Relaxed structures: I4/mmm VNi3(101) on P63mc ZnO(10-10)

5 cells of VNi3(101) on 4 of ZnO(10-10), with [1-3-1] along [1-210]; the film is strained by +2.5% and −4.8% in the plane and +2.2% along its normal. The learned potential PET-MAD placed the film on the substrate, for up to three pairs of terminations. DFT then relaxed up to 6 Å on each side of the interface, with the rest of the substrate held and the rest of the film rigid, and the same atoms of each slab alone.

The interface (60 Ni, 64 O, 20 V and 64 Zn atoms), relaxed in r2SCAN+rVV10:
208
Lattice="6.4641 0 0 0 10.4037 0 0 0 48" pbc="T T F"
O 1.613 3.217 7.047
O 4.845 3.217 7.047
O 1.613 8.418 7.047
O 4.845 8.418 7.047
Zn 1.609 5.027 7.371
Zn 4.841 5.027 7.371
Zn 1.609 10.229 7.371
Zn 4.841 10.229 7.371
Zn 3.229 2.608 7.849
Zn 6.461 2.608 7.849
Zn 3.229 7.809 7.849
Zn 6.461 7.809 7.849
O 3.225 0.644 7.976
O 6.457 0.644 7.976
O 3.225 5.846 7.976
O 6.457 5.846 7.976
O 3.231 3.235 9.806
O 6.463 3.235 9.806
O 3.231 8.436 9.806
O 6.463 8.436 9.806
Zn 3.231 5.194 9.878
Zn 6.463 5.194 9.878
Zn 3.231 10.396 9.878
Zn 6.463 10.396 9.878
Zn 1.615 2.624 10.723
Zn 4.847 2.624 10.723
Zn 1.615 7.826 10.723
Zn 4.847 7.826 10.723
O 1.615 0.644 10.755
O 4.847 0.644 10.755
O 1.615 5.846 10.755
O 4.847 5.846 10.755
Zn 1.616 0.002 12.609
Zn 4.848 0.002 12.609
O 1.616 3.228 12.609
O 4.848 3.228 12.609
Zn 1.616 5.204 12.609
Zn 4.848 5.204 12.609
O 1.616 8.43 12.609
O 4.848 8.43 12.609
O 0 0.627 13.542
O 3.232 0.627 13.542
Zn 0 2.603 13.542
Zn 3.232 2.603 13.542
O 0 5.829 13.542
O 3.232 5.829 13.542
Zn 0 7.805 13.542
Zn 3.232 7.805 13.542
Zn 0 0.002 15.408
Zn 3.232 0.002 15.408
O 0 3.228 15.408
O 3.232 3.228 15.408
Zn 0 5.204 15.408
Zn 3.232 5.204 15.408
O 0 8.43 15.408
O 3.232 8.43 15.408
O 1.616 0.627 16.341
O 4.848 0.627 16.341
Zn 1.616 2.603 16.341
Zn 4.848 2.603 16.341
O 1.616 5.829 16.341
O 4.848 5.829 16.341
Zn 1.616 7.805 16.341
Zn 4.848 7.805 16.341
Zn 1.616 0.002 18.207
Zn 4.848 0.002 18.207
O 1.616 3.228 18.207
O 4.848 3.228 18.207
Zn 1.616 5.204 18.207
Zn 4.848 5.204 18.207
O 1.616 8.43 18.207
O 4.848 8.43 18.207
O 0 0.627 19.14
O 3.232 0.627 19.14
Zn 0 2.603 19.14
Zn 3.232 2.603 19.14
O 0 5.829 19.14
O 3.232 5.829 19.14
Zn 0 7.805 19.14
Zn 3.232 7.805 19.14
Zn 0 0.002 21.006
Zn 3.232 0.002 21.006
O 0 3.228 21.006
O 3.232 3.228 21.006
Zn 0 5.204 21.006
Zn 3.232 5.204 21.006
O 0 8.43 21.006
O 3.232 8.43 21.006
O 1.616 0.627 21.939
O 4.848 0.627 21.939
Zn 1.616 2.603 21.939
Zn 4.848 2.603 21.939
O 1.616 5.829 21.939
O 4.848 5.829 21.939
Zn 1.616 7.805 21.939
Zn 4.848 7.805 21.939
Zn 1.703 0.035 23.786
Zn 4.913 0.032 23.804
O 1.618 3.209 23.819
O 4.793 3.189 23.826
Zn 4.788 5.146 23.758
Zn 1.561 5.166 23.769
O 1.621 8.46 23.823
O 4.888 8.454 23.831
Zn 3.253 7.785 24.523
O 0.085 0.633 24.709
Zn 6.449 2.596 24.723
O 6.399 5.845 24.66
O 3.184 5.881 24.689
O 3.305 0.563 24.836
Zn 3.194 2.577 24.844
Zn 0.042 7.809 24.797
Zn 6.199 5.139 26.434
Zn 0.315 0.097 26.549
Zn 2.998 5.316 26.52
O 6.333 3.213 26.566
O 3.137 3.369 26.618
O 6.406 8.531 26.588
Zn 3.408 10.365 26.682
O 1.881 1.042 27.427
O 1.319 5.868 27.378
O 3.139 8.546 27.406
O 5.123 0.623 27.471
O 4.651 5.705 27.502
Zn 4.758 2.664 27.682
Zn 4.97 7.668 27.735
Zn 1.44 3.281 27.786
Zn 0.674 8.53 28.442
V 2.295 1.334 29.17
V 4.393 4.84 29.193
V 1.095 5.824 29.151
V 3.087 8.524 29.241
V 5.467 0.334 29.267
Ni 6.444 3.941 29.838
Ni 4.271 2.218 30.01
Ni 5.285 8.44 30.014
Ni 1.362 10.088 30.132
Ni 2.373 3.757 30.234
Ni 3.007 6.253 30.165
Ni 0.238 1.768 30.665
Ni 5.498 6.063 30.708
Ni 1.131 7.764 30.704
Ni 3.769 10.236 30.738
Ni 2.413 1.608 31.649
Ni 4.909 3.743 31.638
Ni 1.174 5.576 31.662
Ni 3.632 7.891 31.68
Ni 6.133 9.925 31.701
V 4.753 1.425 32.383
V 0.808 3.434 32.379
V 3.468 5.501 32.406
V 2.039 9.644 32.445
V 5.944 7.654 32.461
Ni 0.572 1.171 33.202
Ni 3.134 3.259 33.201
Ni 5.759 5.353 33.218
Ni 1.817 7.383 33.197
Ni 4.378 9.531 33.231
Ni 2.9 0.951 34.003
Ni 5.485 3.036 34.001
Ni 1.618 5.087 34.018
Ni 4.164 7.185 34.02
Ni 0.289 9.273 34.035
Ni 5.232 0.722 34.818
Ni 1.353 2.803 34.818
Ni 3.939 4.883 34.818
Ni 0.061 6.964 34.818
Ni 2.646 9.045 34.818
V 1.096 0.513 35.612
V 3.682 2.594 35.612
V 6.267 4.674 35.612
V 2.389 6.755 35.612
V 4.974 8.836 35.612
Ni 3.425 0.304 36.377
Ni 6.01 2.385 36.377
Ni 2.132 4.466 36.377
Ni 4.718 6.547 36.377
Ni 0.839 8.627 36.377
Ni 5.767 0.08 37.184
Ni 1.889 2.161 37.184
Ni 4.474 4.242 37.184
Ni 0.596 6.323 37.184
Ni 3.181 8.403 37.184
Ni 4.229 1.934 37.951
Ni 0.35 4.015 37.951
Ni 2.936 6.095 37.951
Ni 5.522 8.176 37.951
Ni 1.643 10.257 37.951
V 0.08 1.743 38.836
V 2.666 3.824 38.836
V 5.251 5.905 38.836
V 1.373 7.985 38.836
V 3.958 10.066 38.836
Ni 2.432 1.504 39.518
Ni 5.017 3.585 39.518
Ni 1.139 5.665 39.518
Ni 3.724 7.746 39.518
Ni 6.31 9.827 39.518
Ni 4.762 1.301 40.363
Ni 0.883 3.381 40.363
Ni 3.469 5.462 40.363
Ni 6.055 7.543 40.363
Ni 2.176 9.624 40.363
Ni 0.637 1.07 40.985
Ni 3.222 3.15 40.985
Ni 5.808 5.231 40.985
Ni 1.93 7.312 40.985
Ni 4.515 9.393 40.985

The strained slab of I4/mmm VNi3(101) alone (60 Ni and 20 V atoms), relaxed in r2SCAN+rVV10:
80
Lattice="6.4641 0 0 0 10.4037 0 0 0 25.6" pbc="T T F"
V 5.725 0.206 7.012
V 1.847 2.287 7.012
V 4.432 4.368 7.012
V 0.554 6.448 7.012
V 3.14 8.529 7.012
Ni 1.537 0.048 7.569
Ni 4.123 2.129 7.569
Ni 0.245 4.21 7.569
Ni 2.83 6.29 7.569
Ni 5.416 8.371 7.569
Ni 6.457 1.915 8.398
Ni 2.579 3.996 8.398
Ni 5.164 6.077 8.398
Ni 1.286 8.158 8.398
Ni 3.871 10.238 8.398
Ni 2.355 1.664 9.21
Ni 4.94 3.745 9.21
Ni 1.062 5.826 9.21
Ni 3.647 7.907 9.21
Ni 6.233 9.987 9.21
V 4.687 1.45 10.04
V 0.809 3.53 10.04
V 3.394 5.611 10.04
V 5.98 7.692 10.04
V 2.101 9.773 10.04
Ni 0.554 1.237 10.809
Ni 3.139 3.318 10.809
Ni 5.725 5.399 10.809
Ni 1.847 7.479 10.809
Ni 4.432 9.56 10.809
Ni 2.897 1.008 11.6
Ni 5.482 3.089 11.6
Ni 1.604 5.17 11.6
Ni 4.19 7.251 11.6
Ni 0.311 9.331 11.6
Ni 5.235 0.787 12.418
Ni 1.357 2.868 12.418
Ni 3.942 4.949 12.418
Ni 0.064 7.03 12.418
Ni 2.65 9.111 12.418
V 1.099 0.579 13.212
V 3.685 2.659 13.212
V 6.271 4.74 13.212
V 2.392 6.821 13.212
V 4.978 8.902 13.212
Ni 3.428 0.37 13.977
Ni 6.014 2.451 13.977
Ni 2.135 4.532 13.977
Ni 4.721 6.612 13.977
Ni 0.843 8.693 13.977
Ni 5.771 0.146 14.784
Ni 1.892 2.227 14.784
Ni 4.478 4.308 14.784
Ni 0.599 6.388 14.784
Ni 3.185 8.469 14.784
Ni 4.232 2 15.551
Ni 0.354 4.08 15.551
Ni 2.939 6.161 15.551
Ni 5.525 8.242 15.551
Ni 1.647 10.323 15.551
V 0.083 1.809 16.436
V 2.669 3.889 16.436
V 5.255 5.97 16.436
V 1.376 8.051 16.436
V 3.962 10.132 16.436
Ni 2.435 1.57 17.118
Ni 5.02 3.65 17.118
Ni 1.142 5.731 17.118
Ni 3.728 7.812 17.118
Ni 6.313 9.893 17.118
Ni 4.765 1.366 17.963
Ni 0.887 3.447 17.963
Ni 3.472 5.528 17.963
Ni 6.058 7.609 17.963
Ni 2.18 9.689 17.963
Ni 0.64 1.135 18.585
Ni 3.226 3.216 18.585
Ni 5.811 5.297 18.585
Ni 1.933 7.378 18.585
Ni 4.519 9.458 18.585

The interface (60 Ni, 64 O, 20 V and 64 Zn atoms), relaxed in r2SCAN+rVV10:
208
Lattice="6.4641 0 0 0 10.4037 0 0 0 48" pbc="T T F"
O 1.613 3.217 7.072
O 4.845 3.217 7.072
O 1.613 8.418 7.072
O 4.845 8.418 7.072
Zn 1.609 5.027 7.396
Zn 4.841 5.027 7.396
Zn 1.609 10.229 7.396
Zn 4.841 10.229 7.396
Zn 3.229 2.608 7.874
Zn 6.461 2.608 7.874
Zn 3.229 7.809 7.874
Zn 6.461 7.809 7.874
O 3.225 0.644 8.001
O 6.457 0.644 8.001
O 3.225 5.846 8.001
O 6.457 5.846 8.001
O 3.231 3.235 9.83
O 6.463 3.235 9.83
O 3.231 8.436 9.83
O 6.463 8.436 9.83
Zn 3.231 5.194 9.903
Zn 6.463 5.194 9.903
Zn 3.231 10.396 9.903
Zn 6.463 10.396 9.903
Zn 1.615 2.624 10.748
Zn 4.847 2.624 10.748
Zn 1.615 7.826 10.748
Zn 4.847 7.826 10.748
O 1.615 0.644 10.779
O 4.847 0.644 10.779
O 1.615 5.846 10.779
O 4.847 5.846 10.779
Zn 1.616 0.002 12.633
Zn 4.848 0.002 12.633
O 1.616 3.228 12.633
O 4.848 3.228 12.633
Zn 1.616 5.204 12.633
Zn 4.848 5.204 12.633
O 1.616 8.43 12.633
O 4.848 8.43 12.633
O 0 0.627 13.566
O 3.232 0.627 13.566
Zn 0 2.603 13.566
Zn 3.232 2.603 13.566
O 0 5.829 13.566
O 3.232 5.829 13.566
Zn 0 7.805 13.566
Zn 3.232 7.805 13.566
Zn 0 0.002 15.432
Zn 3.232 0.002 15.432
O 0 3.228 15.432
O 3.232 3.228 15.432
Zn 0 5.204 15.432
Zn 3.232 5.204 15.432
O 0 8.43 15.432
O 3.232 8.43 15.432
O 1.616 0.627 16.366
O 4.848 0.627 16.366
Zn 1.616 2.603 16.366
Zn 4.848 2.603 16.366
O 1.616 5.829 16.366
O 4.848 5.829 16.366
Zn 1.616 7.805 16.366
Zn 4.848 7.805 16.366
Zn 1.616 0.002 18.232
Zn 4.848 0.002 18.232
O 1.616 3.228 18.232
O 4.848 3.228 18.232
Zn 1.616 5.204 18.232
Zn 4.848 5.204 18.232
O 1.616 8.43 18.232
O 4.848 8.43 18.232
O 0 0.627 19.165
O 3.232 0.627 19.165
Zn 0 2.603 19.165
Zn 3.232 2.603 19.165
O 0 5.829 19.165
O 3.232 5.829 19.165
Zn 0 7.805 19.165
Zn 3.232 7.805 19.165
Zn 0 0.002 21.031
Zn 3.232 0.002 21.031
O 0 3.228 21.031
O 3.232 3.228 21.031
Zn 0 5.204 21.031
Zn 3.232 5.204 21.031
O 0 8.43 21.031
O 3.232 8.43 21.031
O 1.616 0.627 21.964
O 4.848 0.627 21.964
Zn 1.616 2.603 21.964
Zn 4.848 2.603 21.964
O 1.616 5.829 21.964
O 4.848 5.829 21.964
Zn 1.616 7.805 21.964
Zn 4.848 7.805 21.964
O 1.689 3.212 23.82
O 4.927 3.211 23.814
Zn 1.663 5.185 23.808
Zn 4.95 5.18 23.799
O 1.559 8.466 23.806
O 4.796 8.474 23.791
Zn 1.554 0.029 23.86
Zn 4.79 0.031 23.858
Zn 3.31 2.585 24.73
O 3.319 5.854 24.66
Zn 3.187 7.828 24.699
Zn 6.403 7.832 24.716
Zn 0.064 2.588 24.766
O 0.065 5.859 24.752
O 3.162 0.621 24.892
O 6.394 0.615 24.881
O 0.317 3.348 26.515
Zn 3.417 5.184 26.453
O 3.072 8.469 26.529
O 3.541 3.233 26.557
Zn 0.331 5.315 26.613
O 6.203 8.396 26.565
Zn 6.231 10.355 26.735
Zn 3.029 0.015 26.753
O 1.952 6.014 27.397
Zn 1.948 2.766 27.598
Zn 1.43 7.951 27.555
Zn 5.208 3.303 27.727
O 5.065 5.545 27.686
Zn 4.514 7.851 27.683
O 1.267 0.736 27.825
O 4.613 0.189 27.964
Ni 2.945 5.789 29.051
Ni 4.643 1.661 29.228
Ni 1.923 9.842 29.199
Ni 0.709 3.787 29.304
Ni 6.142 7.956 29.337
V 5.489 5.675 29.548
V 0.57 1.434 29.607
V 4.414 9.814 29.727
V 2.982 3.501 30.047
V 1.813 7.625 30.139
Ni 4.129 7.532 30.535
Ni 5.301 3.398 30.63
Ni 2.747 1.229 30.694
Ni 1.381 5.417 30.803
Ni 0.171 9.667 30.803
Ni 3.805 5.271 31.346
Ni 5.122 1.056 31.51
Ni 1.179 3.043 31.535
Ni 2.584 9.364 31.46
Ni 6.378 7.262 31.562
Ni 1.015 0.799 32.341
Ni 3.556 2.911 32.301
Ni 6.097 4.948 32.304
Ni 4.855 9.113 32.299
Ni 2.317 7.059 32.351
V 3.335 0.608 33.109
V 5.873 2.683 33.114
V 2.001 4.753 33.095
V 4.605 6.835 33.111
V 0.73 8.919 33.108
Ni 5.64 0.389 33.882
Ni 1.755 2.482 33.897
Ni 4.315 4.569 33.875
Ni 0.466 6.626 33.889
Ni 3.052 8.736 33.889
Ni 1.512 0.172 34.697
Ni 4.097 2.253 34.697
Ni 0.219 4.334 34.697
Ni 2.804 6.415 34.697
Ni 5.39 8.495 34.697
Ni 6.44 2.025 35.502
Ni 2.562 4.106 35.502
Ni 5.147 6.186 35.502
Ni 1.269 8.267 35.502
Ni 3.854 10.348 35.502
V 2.301 1.819 36.283
V 4.886 3.9 36.283
V 1.008 5.98 36.283
V 3.594 8.061 36.283
V 6.179 10.142 36.283
Ni 4.631 1.609 37.071
Ni 0.752 3.69 37.071
Ni 3.338 5.771 37.071
Ni 5.924 7.852 37.071
Ni 2.045 9.932 37.071
Ni 0.501 1.391 37.855
Ni 3.087 3.472 37.855
Ni 5.672 5.553 37.855
Ni 1.794 7.633 37.855
Ni 4.38 9.714 37.855
Ni 2.838 1.171 38.636
Ni 5.423 3.252 38.636
Ni 1.545 5.333 38.636
Ni 4.13 7.414 38.636
Ni 0.252 9.495 38.636
V 5.17 0.96 39.518
V 1.291 3.041 39.518
V 3.877 5.121 39.518
V 6.462 7.202 39.518
V 2.584 9.283 39.518
Ni 1.019 0.773 40.183
Ni 3.604 2.854 40.183
Ni 6.19 4.935 40.183
Ni 2.311 7.015 40.183
Ni 4.897 9.096 40.183
Ni 3.358 0.533 40.966
Ni 5.944 2.614 40.966
Ni 2.066 4.695 40.966
Ni 4.651 6.775 40.966
Ni 0.773 8.856 40.966

The strained slab of I4/mmm VNi3(101) alone (60 Ni and 20 V atoms), relaxed in r2SCAN+rVV10:
80
Lattice="6.4641 0 0 0 10.4037 0 0 0 25.6" pbc="T T F"
Ni 4.624 1.623 6.902
Ni 0.745 3.703 6.902
Ni 3.331 5.784 6.902
Ni 5.917 7.865 6.902
Ni 2.038 9.945 6.902
V 0.461 1.443 7.661
V 3.046 3.524 7.661
V 5.632 5.604 7.661
V 1.754 7.685 7.661
V 4.34 9.766 7.661
Ni 2.763 1.268 8.376
Ni 5.348 3.349 8.377
Ni 1.47 5.429 8.377
Ni 4.056 7.51 8.377
Ni 0.177 9.591 8.377
Ni 5.115 1.027 9.201
Ni 1.237 3.108 9.201
Ni 3.823 5.189 9.201
Ni 6.408 7.269 9.201
Ni 2.53 9.351 9.201
Ni 0.991 0.804 10.009
Ni 3.576 2.885 10.009
Ni 6.162 4.966 10.009
Ni 2.284 7.046 10.009
Ni 4.87 9.127 10.009
V 3.312 0.603 10.819
V 5.898 2.683 10.819
V 2.02 4.764 10.819
V 4.605 6.845 10.819
V 0.727 8.926 10.819
Ni 5.638 0.398 11.592
Ni 1.759 2.478 11.592
Ni 4.345 4.559 11.592
Ni 0.467 6.64 11.592
Ni 3.052 8.72 11.592
Ni 1.518 0.17 12.402
Ni 4.104 2.251 12.402
Ni 0.225 4.331 12.402
Ni 2.811 6.412 12.402
Ni 5.397 8.493 12.402
Ni 6.447 2.022 13.206
Ni 2.568 4.103 13.206
Ni 5.154 6.184 13.206
Ni 1.275 8.264 13.206
Ni 3.861 10.345 13.206
V 2.308 1.816 13.988
V 4.893 3.897 13.988
V 1.015 5.978 13.988
V 3.6 8.059 13.988
V 6.186 10.139 13.988
Ni 4.638 1.607 14.776
Ni 0.759 3.688 14.776
Ni 3.345 5.768 14.776
Ni 5.931 7.849 14.776
Ni 2.052 9.93 14.776
Ni 0.508 1.389 15.56
Ni 3.094 3.469 15.56
Ni 5.679 5.55 15.56
Ni 1.801 7.631 15.56
Ni 4.386 9.712 15.56
Ni 2.844 1.169 16.34
Ni 5.43 3.25 16.34
Ni 1.552 5.33 16.34
Ni 4.137 7.411 16.34
Ni 0.259 9.492 16.34
V 5.176 0.957 17.223
V 1.298 3.038 17.223
V 3.883 5.119 17.223
V 0.005 7.199 17.223
V 2.591 9.28 17.223
Ni 1.025 0.771 17.888
Ni 3.611 2.851 17.888
Ni 6.196 4.932 17.888
Ni 2.318 7.013 17.888
Ni 4.904 9.094 17.888
Ni 3.365 0.53 18.671
Ni 5.951 2.611 18.671
Ni 2.072 4.692 18.671
Ni 4.658 6.773 18.671
Ni 0.78 8.854 18.671

The interface (60 Ni, 64 O, 20 V and 64 Zn atoms), relaxed in r2SCAN+rVV10:
208
Lattice="6.4641 0 0 0 10.4037 0 0 0 48" pbc="T T F"
O 1.613 3.217 7.087
O 4.845 3.217 7.087
O 1.613 8.418 7.087
O 4.845 8.418 7.087
Zn 1.609 5.027 7.411
Zn 4.841 5.027 7.411
Zn 1.609 10.229 7.411
Zn 4.841 10.229 7.411
Zn 3.229 2.608 7.889
Zn 6.461 2.608 7.889
Zn 3.229 7.809 7.889
Zn 6.461 7.809 7.889
O 3.225 0.644 8.016
O 6.457 0.644 8.016
O 3.225 5.846 8.016
O 6.457 5.846 8.016
O 3.231 3.235 9.845
O 6.463 3.235 9.845
O 3.231 8.436 9.845
O 6.463 8.436 9.845
Zn 3.231 5.194 9.918
Zn 6.463 5.194 9.918
Zn 3.231 10.396 9.918
Zn 6.463 10.396 9.918
O 1.615 0.644 10.795
O 4.847 0.644 10.795
Zn 1.615 2.624 10.763
Zn 4.847 2.624 10.763
O 1.615 5.846 10.795
O 4.847 5.846 10.795
Zn 1.615 7.826 10.763
Zn 4.847 7.826 10.763
Zn 1.616 0.002 12.649
Zn 4.848 0.002 12.649
O 1.616 3.228 12.649
O 4.848 3.228 12.649
Zn 1.616 5.204 12.649
Zn 4.848 5.204 12.649
O 1.616 8.43 12.649
O 4.848 8.43 12.649
O 0 0.627 13.582
O 3.232 0.627 13.582
Zn 0 2.603 13.582
Zn 3.232 2.603 13.582
O 0 5.829 13.582
O 3.232 5.829 13.582
Zn 0 7.805 13.582
Zn 3.232 7.805 13.582
Zn 0 0.002 15.448
Zn 3.232 0.002 15.448
O 0 3.228 15.448
O 3.232 3.228 15.448
Zn 0 5.204 15.448
Zn 3.232 5.204 15.448
O 0 8.43 15.448
O 3.232 8.43 15.448
O 1.616 0.627 16.381
O 4.848 0.627 16.381
Zn 1.616 2.603 16.381
Zn 4.848 2.603 16.381
O 1.616 5.829 16.381
O 4.848 5.829 16.381
Zn 1.616 7.805 16.381
Zn 4.848 7.805 16.381
Zn 1.616 0.002 18.247
Zn 4.848 0.002 18.247
O 1.616 3.228 18.247
O 4.848 3.228 18.247
Zn 1.616 5.204 18.247
Zn 4.848 5.204 18.247
O 1.616 8.43 18.247
O 4.848 8.43 18.247
O 0 0.627 19.18
O 3.232 0.627 19.18
Zn 0 2.603 19.18
Zn 3.232 2.603 19.18
O 0 5.829 19.18
O 3.232 5.829 19.18
Zn 0 7.805 19.18
Zn 3.232 7.805 19.18
Zn 0 0.002 21.046
Zn 3.232 0.002 21.046
O 0 3.228 21.046
O 3.232 3.228 21.046
Zn 0 5.204 21.046
Zn 3.232 5.204 21.046
O 0 8.43 21.046
O 3.232 8.43 21.046
O 1.616 0.627 21.979
O 4.848 0.627 21.979
Zn 1.616 2.603 21.979
Zn 4.848 2.603 21.979
O 1.616 5.829 21.979
O 4.848 5.829 21.979
Zn 1.616 7.805 21.979
Zn 4.848 7.805 21.979
O 4.887 3.24 23.834
Zn 1.56 5.191 23.824
Zn 4.833 5.212 23.845
O 1.583 8.448 23.838
O 4.865 8.423 23.828
Zn 4.916 10.386 23.821
Zn 1.625 0.018 23.862
O 1.591 3.215 23.858
O 3.295 0.629 24.728
Zn 3.254 2.591 24.684
O 3.186 5.835 24.707
Zn 3.221 7.8 24.699
O 0.012 0.657 24.818
Zn 6.45 2.628 24.848
O 6.439 5.807 24.805
Zn 6.457 7.785 24.801
O 3.286 3.263 26.515
O 3.283 8.462 26.529
Zn 3.038 5.247 26.559
O 6.356 8.522 26.615
Zn 3.478 10.4 26.559
Zn 0.016 0.103 26.703
Zn 6.43 5.175 26.694
O 6.456 3.18 26.782
O 1.79 0.616 27.377
O 4.718 5.716 27.435
O 1.508 6.106 27.425
Zn 1.77 2.653 27.539
Zn 1.622 8.294 27.506
Zn 4.777 7.66 27.601
O 4.919 0.591 27.81
Zn 4.653 2.75 27.823
Ni 2.438 0.734 29.129
Ni 4.127 5.004 29.111
Ni 0.148 2.919 29.245
Ni 1.492 6.692 29.184
Ni 5.298 9.275 29.186
Ni 4.958 1.133 29.776
Ni 2.523 3.087 29.909
Ni 3.79 7.362 29.913
Ni 1.206 9.175 29.931
Ni 6.361 5.159 30.065
V 6.064 7.475 30.594
V 3.493 9.524 30.646
V 0.84 1.165 30.664
V 4.78 3.353 30.669
V 2.269 5.271 30.714
Ni 3.164 1.353 31.452
Ni 0.679 3.444 31.541
Ni 4.518 5.603 31.526
Ni 1.943 7.557 31.48
Ni 5.816 9.756 31.503
Ni 5.491 1.625 32.237
Ni 3.003 3.652 32.335
Ni 0.395 5.765 32.325
Ni 4.261 7.875 32.309
Ni 1.693 9.893 32.294
Ni 1.416 1.796 33.09
Ni 5.324 3.92 33.096
Ni 2.737 5.985 33.108
Ni 0.147 8.077 33.072
Ni 4.017 10.169 33.093
V 3.753 2.024 33.89
V 1.18 4.115 33.874
V 5.061 6.209 33.875
V 2.465 8.272 33.876
V 6.345 10.365 33.851
Ni 2.207 0.159 34.677
Ni 6.086 2.24 34.677
Ni 3.5 4.32 34.677
Ni 0.914 6.401 34.677
Ni 4.793 8.482 34.677
Ni 4.549 0.385 35.483
Ni 1.963 2.466 35.483
Ni 5.842 4.546 35.483
Ni 3.256 6.627 35.483
Ni 0.67 8.708 35.483
Ni 0.425 0.611 36.272
Ni 4.304 2.692 36.272
Ni 1.718 4.773 36.272
Ni 5.597 6.854 36.272
Ni 3.011 8.934 36.272
V 2.754 0.821 37.045
V 0.169 2.902 37.045
V 4.047 4.982 37.045
V 1.461 7.063 37.045
V 5.34 9.144 37.045
Ni 5.08 1.024 37.853
Ni 2.494 3.105 37.853
Ni 6.373 5.186 37.853
Ni 3.787 7.267 37.853
Ni 1.202 9.347 37.853
Ni 0.942 1.235 38.655
Ni 4.821 3.316 38.655
Ni 2.235 5.396 38.655
Ni 6.113 7.477 38.655
Ni 3.528 9.558 38.655
Ni 3.292 1.472 39.473
Ni 0.706 3.553 39.473
Ni 4.584 5.633 39.473
Ni 1.999 7.714 39.473
Ni 5.877 9.795 39.473
V 5.61 1.667 40.215
V 3.024 3.747 40.215
V 0.439 5.828 40.215
V 4.317 7.909 40.215
V 1.732 9.99 40.215
Ni 1.429 1.825 40.952
Ni 5.307 3.906 40.952
Ni 2.722 5.986 40.952
Ni 0.136 8.067 40.952
Ni 4.014 10.148 40.952

The strained slab of I4/mmm VNi3(101) alone (60 Ni and 20 V atoms), relaxed in r2SCAN+rVV10:
80
Lattice="6.4641 0 0 0 10.4037 0 0 0 25.6" pbc="T T F"
Ni 2.709 0.758 6.897
Ni 0.123 2.839 6.897
Ni 4.002 4.92 6.897
Ni 1.416 7.001 6.897
Ni 5.295 9.081 6.897
Ni 5.063 1.011 7.68
Ni 2.477 3.092 7.68
Ni 6.356 5.173 7.68
Ni 3.77 7.254 7.68
Ni 1.185 9.334 7.68
V 0.909 1.195 8.361
V 4.787 3.275 8.361
V 2.201 5.356 8.361
V 6.08 7.437 8.361
V 3.494 9.518 8.361
Ni 3.233 1.399 9.232
Ni 0.647 3.48 9.232
Ni 4.526 5.561 9.232
Ni 1.94 7.642 9.232
Ni 5.819 9.722 9.232
Ni 5.568 1.618 10.026
Ni 2.982 3.699 10.026
Ni 0.397 5.78 10.026
Ni 4.275 7.86 10.026
Ni 1.69 9.941 10.026
Ni 1.443 1.842 10.814
Ni 5.322 3.923 10.814
Ni 2.736 6.003 10.814
Ni 0.151 8.084 10.814
Ni 4.029 10.165 10.814
V 3.768 2.047 11.591
V 1.183 4.128 11.591
V 5.061 6.209 11.591
V 2.476 8.29 11.591
V 6.354 10.37 11.591
Ni 2.217 0.173 12.397
Ni 6.095 2.253 12.397
Ni 3.51 4.334 12.397
Ni 0.924 6.415 12.397
Ni 4.803 8.496 12.397
Ni 4.558 0.399 13.203
Ni 1.973 2.479 13.203
Ni 5.851 4.56 13.203
Ni 3.266 6.641 13.203
Ni 0.68 8.722 13.203
Ni 0.435 0.625 13.991
Ni 4.314 2.706 13.991
Ni 1.728 4.787 13.991
Ni 5.606 6.867 13.991
Ni 3.021 8.948 13.991
V 2.764 0.835 14.765
V 0.178 2.916 14.765
V 4.057 4.996 14.765
V 1.471 7.077 14.765
V 5.349 9.158 14.765
Ni 5.09 1.038 15.573
Ni 2.504 3.119 15.573
Ni 6.382 5.2 15.573
Ni 3.797 7.28 15.573
Ni 1.211 9.361 15.573
Ni 0.952 1.249 16.375
Ni 4.83 3.329 16.375
Ni 2.245 5.41 16.375
Ni 6.123 7.491 16.375
Ni 3.538 9.572 16.375
Ni 3.301 1.486 17.193
Ni 0.716 3.567 17.193
Ni 4.594 5.647 17.193
Ni 2.008 7.728 17.193
Ni 5.887 9.809 17.193
V 5.62 1.681 17.935
V 3.034 3.761 17.935
V 0.448 5.842 17.935
V 4.327 7.923 17.935
V 1.741 10.004 17.935
Ni 1.438 1.839 18.672
Ni 5.317 3.92 18.672
Ni 2.731 6 18.672
Ni 0.146 8.081 18.672
Ni 4.024 10.162 18.672
